Relaxed structures: CsNaPo

In CsNaPo, every Cs atom was replaced by K or Rb. Each began in the structure of CsNaPo, and the atoms and the lattice relaxed within its symmetry.

CsNaPo (P4/nmm), relaxed in PBEsol (VASP):
{"group": "P4/nmm", "origin": 2, "cell": {"a": 5.364, "c": 8.685}, "sites": [["Cs", "2c", 0.25, 0.25, 0.6583], ["Na", "2a", 0.25, 0.75, 0], ["Po", "2c", 0.25, 0.25, 0.2063]]}

CsNaPo (P4/nmm), relaxed in r2SCAN (VASP):
{"group": "P4/nmm", "origin": 2, "cell": {"a": 5.449, "c": 8.749}, "sites": [["Cs", "2c", 0.25, 0.25, 0.6585], ["Na", "2a", 0.25, 0.75, 0], ["Po", "2c", 0.25, 0.25, 0.2007]]}

CsNaPo (P4/nmm), relaxed in mBEEF (VASP):
{"group": "P4/nmm", "origin": 2, "cell": {"a": 5.489, "c": 8.774}, "sites": [["Cs", "2c", 0.25, 0.25, 0.6604], ["Na", "2a", 0.25, 0.75, 0], ["Po", "2c", 0.25, 0.25, 0.1981]]}

CsNaPo (P4/nmm), relaxed in vdW-DF-cx (SIESTA):
{"group": "P4/nmm", "origin": 2, "cell": {"a": 5.388, "c": 8.742}, "sites": [["Cs", "2c", 0.25, 0.25, 0.658], ["Na", "2a", 0.25, 0.75, 0], ["Po", "2c", 0.25, 0.25, 0.2074]]}

KNaPo (P4/nmm), relaxed in PBEsol (VASP):
{"group": "P4/nmm", "origin": 2, "cell": {"a": 5.081, "c": 8.473}, "sites": [["K", "2c", 0.25, 0.25, 0.6515], ["Na", "2a", 0.25, 0.75, 0], ["Po", "2c", 0.25, 0.25, 0.2291]]}

KNaPo (P4/nmm), relaxed in r2SCAN (VASP):
{"group": "P4/nmm", "origin": 2, "cell": {"a": 5.148, "c": 8.457}, "sites": [["K", "2c", 0.25, 0.25, 0.6525], ["Na", "2a", 0.25, 0.75, 0], ["Po", "2c", 0.25, 0.25, 0.2257]]}

KNaPo (P4/nmm), relaxed in vdW-DF-cx (SIESTA):
{"group": "P4/nmm", "origin": 2, "cell": {"a": 5.122, "c": 8.547}, "sites": [["K", "2c", 0.25, 0.25, 0.6509], ["Na", "2a", 0.25, 0.75, 0], ["Po", "2c", 0.25, 0.25, 0.2299]]}

RbNaPo (P4/nmm), relaxed in PBEsol (VASP):
{"group": "P4/nmm", "origin": 2, "cell": {"a": 5.217, "c": 8.562}, "sites": [["Na", "2a", 0.25, 0.75, 0], ["Po", "2c", 0.25, 0.25, 0.2186], ["Rb", "2c", 0.25, 0.25, 0.6553]]}

RbNaPo (P4/nmm), relaxed in r2SCAN (VASP):
{"group": "P4/nmm", "origin": 2, "cell": {"a": 5.29, "c": 8.569}, "sites": [["Na", "2a", 0.25, 0.75, 0], ["Po", "2c", 0.25, 0.25, 0.2146], ["Rb", "2c", 0.25, 0.25, 0.6567]]}

RbNaPo (P4/nmm), relaxed in mBEEF (VASP):
{"group": "P4/nmm", "origin": 2, "cell": {"a": 5.331, "c": 8.464}, "sites": [["Na", "2a", 0.25, 0.75, 0], ["Po", "2c", 0.25, 0.25, 0.2121], ["Rb", "2c", 0.25, 0.25, 0.6594]]}

RbNaPo (P4/nmm), relaxed in vdW-DF-cx (SIESTA):
{"group": "P4/nmm", "origin": 2, "cell": {"a": 5.257, "c": 8.64}, "sites": [["Na", "2a", 0.25, 0.75, 0], ["Po", "2c", 0.25, 0.25, 0.2195], ["Rb", "2c", 0.25, 0.25, 0.6545]]}
